Relaxed point defects in TaNbC (Pca21)

Each is one defect in a periodic cell, named by the atoms that it adds and removes. Nearby atoms may have rearranged, and its site needn't be the most stable one. Unless it was free, the lattice is the bulk crystal's, which may come from another functional.

Cu in place of one Ta atom (C16CuNb16Ta15), relaxed in r2SCAN:
48
Lattice="-6.2504 4.9378 -5.4079 -6.2504 4.9378 5.4079 6.2504 4.9378 5.4079" pbc="T T T"
Ta -5.428 4.976 -2.289
C -3.915 3.733 -1.357
C -7.059 6.147 -1.361
Nb -2.309 2.501 -0.423
Nb -8.58 7.386 -0.422
Nb -5.473 7.405 -0.408
Nb -2.326 7.432 -0.418
Ta -0.809 4.919 0.424
Ta -3.933 4.973 0.408
Cu -7.05 9.847 0.434
Ta -0.811 9.844 0.409
Ta -10.149 9.923 0.447
Ta -3.971 9.91 0.442
C -5.499 8.685 1.329
C 0.825 8.665 1.34
C -2.322 11.091 1.337
C 0.8 3.724 1.359
C -2.313 6.157 1.358
C -8.547 11.115 1.379
Nb -0.798 7.462 2.247
Nb -0.806 2.493 2.284
Nb 2.291 2.463 2.32
Nb -7.042 7.429 2.277
Nb -3.9 7.367 2.3
Nb 2.334 7.386 2.284
Ta -5.429 4.958 3.136
Ta 0.786 4.974 3.15
Ta -8.546 9.836 3.075
Ta -2.318 9.838 3.11
Ta -5.447 9.885 3.114
Ta -2.284 4.956 3.156
C -7.058 11.09 4.046
C -3.879 3.742 4.073
C 2.301 3.738 4.08
C -7.054 6.147 4.051
C -0.767 6.173 4.073
C -3.929 8.647 4.059
Nb -5.436 7.375 4.992
Nb -2.286 7.414 5.014
Nb 0.8 7.392 4.976
Nb -5.419 12.324 4.976
Ta -0.802 9.848 5.822
Ta -3.936 9.887 5.836
C 0.829 8.669 6.762
C -2.314 11.08 6.764
Nb -0.796 7.429 7.692
Nb 2.334 7.388 7.695
Ta -2.318 9.845 8.527

Cu in place of one Nb atom (C16CuNb15Ta16), relaxed in r2SCAN:
48
Lattice="-6.2504 4.9378 -5.4079 -6.2504 4.9378 5.4079 6.2504 4.9378 5.4079" pbc="T T T"
Ta -5.432 4.979 -2.287
C -3.932 3.728 -1.354
C -7.054 6.175 -1.344
Nb -2.284 7.396 -0.461
Nb -2.323 2.512 -0.401
Nb -8.569 7.441 -0.411
Nb -5.429 7.391 -0.428
Ta -3.905 4.984 0.406
Ta -10.209 9.891 0.39
Ta -7.046 9.855 0.42
Ta -3.92 9.903 0.422
Ta -0.808 9.854 0.426
Ta -0.803 4.888 0.455
C -2.313 6.169 1.345
C 0.803 8.651 1.349
C -8.542 11.085 1.327
C 0.826 3.71 1.366
C -5.421 8.641 1.353
C -2.325 11.108 1.371
Nb 2.362 2.429 2.267
Nb -0.808 2.504 2.299
Nb -7.051 7.437 2.294
Nb -3.932 7.375 2.299
Nb -0.808 7.431 2.279
Nb 2.318 7.399 2.282
Ta -5.464 4.948 3.123
Ta -2.321 4.915 3.123
Ta 0.828 4.966 3.136
Ta -2.305 9.846 3.132
Ta -8.531 9.871 3.1
Ta -5.446 9.894 3.135
C -3.942 3.702 4.039
C 2.359 3.702 4.046
C -7.014 11.085 4.039
C -7.062 6.178 4.069
C -0.809 6.172 4.063
C -3.915 8.641 4.064
Nb -5.43 7.372 5
Nb 0.793 7.406 5.007
Nb -2.291 7.451 5.044
Nb -5.464 12.316 4.96
Ta -3.919 9.903 5.832
Ta -0.798 9.859 5.836
C 0.758 8.635 6.79
C -2.313 11.117 6.76
Nb 2.277 7.377 7.678
Cu -0.809 7.472 7.691
Ta -2.336 9.902 8.546

Cu in place of one C atom (C15CuNb16Ta16), relaxed in r2SCAN:
48
Lattice="-6.2504 4.9378 -5.4079 -6.2504 4.9378 5.4079 6.2504 4.9378 5.4079" pbc="T T T"
Ta -5.442 4.945 -2.272
C -3.933 3.71 -1.358
C -7.043 6.146 -1.332
C -3.913 8.67 -1.308
Nb -2.325 2.504 -0.424
Nb -5.45 7.393 -0.408
Nb -8.566 7.457 -0.398
Nb -2.306 7.458 -0.403
Ta -0.917 4.975 0.348
Ta -3.942 4.97 0.414
Ta -7.059 9.85 0.431
Ta -10.189 9.896 0.433
Ta -0.792 9.865 0.425
Ta -3.914 9.902 0.469
Cu 0.845 3.677 1.342
C -8.557 11.086 1.346
C -2.321 11.099 1.345
C -2.322 6.167 1.364
C -5.45 8.658 1.353
C 0.797 8.658 1.354
Nb -3.905 7.397 2.235
Nb -7.056 7.439 2.272
Nb -0.795 7.435 2.283
Nb 2.314 7.393 2.275
Nb -0.927 2.445 2.372
Nb 2.439 2.318 2.478
Ta -2.331 4.919 3.135
Ta -5.445 4.955 3.114
Ta -8.562 9.829 3.111
Ta -2.301 9.828 3.113
Ta -5.446 9.894 3.116
Ta 0.861 5.079 3.303
C -7.086 6.141 4.037
C -3.909 8.653 4.015
C -7.043 11.116 4.039
C -3.932 3.724 4.067
C -0.839 6.188 4.075
Nb -5.369 7.262 4.791
Nb -2.319 7.446 5.019
Nb 0.805 7.392 5.001
Nb -5.448 12.349 4.98
Ta -3.819 10.036 5.652
Ta -0.796 9.856 5.829
C 0.808 8.656 6.759
C -2.308 11.112 6.773
Nb -0.789 7.431 7.695
Nb 2.307 7.383 7.702
Ta -2.317 9.841 8.511
